Relaxed surfaces of Nb4N3 (I4/mmm)

Miller indices refer to the conventional cell with roughly a = 4.4 Å, c = 8.7 Å. A slab's termination, or an adsorbate's site, needn't be the most stable one. Unless it was free, the lattice is the bulk crystal's, which may come from another functional.

A (100) slab with H added as an adsorbate (HN24Nb32), relaxed in RPBE with the first 28 atoms held:
57
Lattice="-8.8451 0 0 -4.4225 -8.6955 0 0 0 21.4138" pbc="T T F"
N -4.423 0 5.902
N 0 0 5.902
N -11.056 -6.469 5.958
N -6.634 -6.469 5.958
N -6.634 -2.227 5.958
N -2.211 -2.227 5.958
Nb -6.634 0 6.155
Nb -2.211 0 6.155
Nb -8.845 -6.605 6.3
Nb -4.423 -6.605 6.3
Nb -6.634 -4.348 6.317
Nb -2.211 -4.348 6.317
Nb -8.845 -2.091 6.3
Nb -4.423 -2.091 6.3
Nb -11.056 -6.577 8.26
Nb -6.634 -6.577 8.26
Nb -6.634 -2.118 8.26
Nb -2.211 -2.118 8.26
Nb -4.423 0 8.286
Nb 0 0 8.286
N -8.845 -6.524 8.412
N -4.423 -6.524 8.412
Nb -8.845 -4.348 8.379
N -6.634 -4.348 8.397
Nb -4.423 -4.348 8.379
N -2.211 -4.348 8.397
N -8.845 -2.172 8.412
N -4.423 -2.172 8.412
N -8.841 -8.694 10.527
N -4.427 -8.694 10.527
N -11.057 -6.522 10.5
N -6.634 -6.521 10.508
N -6.634 -2.173 10.5
N -2.211 -2.174 10.508
Nb -6.634 0 10.522
Nb -2.211 0 10.534
Nb -11.056 -4.351 10.631
Nb -6.634 -4.343 10.63
Nb -8.85 -6.451 10.651
Nb -4.418 -6.451 10.651
Nb -8.841 -2.241 10.651
Nb -4.427 -2.241 10.651
Nb -11.057 -6.453 12.616
Nb -6.634 -6.464 12.621
Nb -6.634 -2.245 12.617
Nb -2.211 -2.23 12.621
Nb -4.391 0 12.613
Nb -0.032 0 12.613
Nb -8.846 -4.348 12.747
Nb -4.422 -4.347 12.747
H -2.211 -0.001 12.834
N -8.853 -6.561 12.952
N -4.416 -6.561 12.952
N -11.057 -4.353 12.998
N -6.634 -4.341 13
N -8.838 -2.134 12.953
N -4.43 -2.134 12.953

A (100) slab with H added as an adsorbate (HN24Nb32), relaxed in RPBE with the first 28 atoms held:
57
Lattice="-8.8451 0 0 -4.4225 -8.6955 0 0 0 21.4138" pbc="T T F"
N -4.423 0 5.902
N 0 0 5.902
N -11.056 -6.469 5.958
N -6.634 -6.469 5.958
N -6.634 -2.227 5.958
N -2.211 -2.227 5.958
Nb -6.634 0 6.155
Nb -2.211 0 6.155
Nb -8.845 -6.605 6.3
Nb -4.423 -6.605 6.3
Nb -6.634 -4.348 6.317
Nb -2.211 -4.348 6.317
Nb -8.845 -2.091 6.3
Nb -4.423 -2.091 6.3
Nb -11.056 -6.577 8.26
Nb -6.634 -6.577 8.26
Nb -6.634 -2.118 8.26
Nb -2.211 -2.118 8.26
Nb -4.423 0 8.286
Nb 0 0 8.286
N -8.845 -6.524 8.412
N -4.423 -6.524 8.412
Nb -8.845 -4.348 8.379
N -6.634 -4.348 8.397
Nb -4.423 -4.348 8.379
N -2.211 -4.348 8.397
N -8.845 -2.172 8.412
N -4.423 -2.172 8.412
N -8.845 -8.683 10.51
N -11.055 -6.522 10.504
N -6.634 -6.522 10.504
N -6.634 -2.174 10.504
N -2.21 -2.174 10.504
N -8.845 -0.013 10.51
Nb -6.634 0 10.541
Nb -2.212 0 10.541
Nb -8.845 -6.457 10.645
Nb -11.043 -4.348 10.625
Nb -6.649 -4.348 10.624
Nb -8.845 -2.239 10.645
Nb -4.422 -6.496 10.656
Nb -4.422 -2.2 10.656
Nb -8.845 -8.692 12.596
Nb -11.079 -6.429 12.617
Nb -6.608 -6.429 12.617
Nb -6.609 -2.267 12.617
Nb -2.234 -2.267 12.617
Nb -8.845 -0.004 12.595
Nb -8.848 -4.348 12.758
N -8.844 -6.576 12.941
Nb -4.426 -4.348 12.884
N -8.844 -2.12 12.942
N -4.422 -6.594 12.969
N -11.034 -4.348 12.971
N -6.663 -4.348 12.972
N -4.422 -2.101 12.969
H -4.424 -4.347 14.705
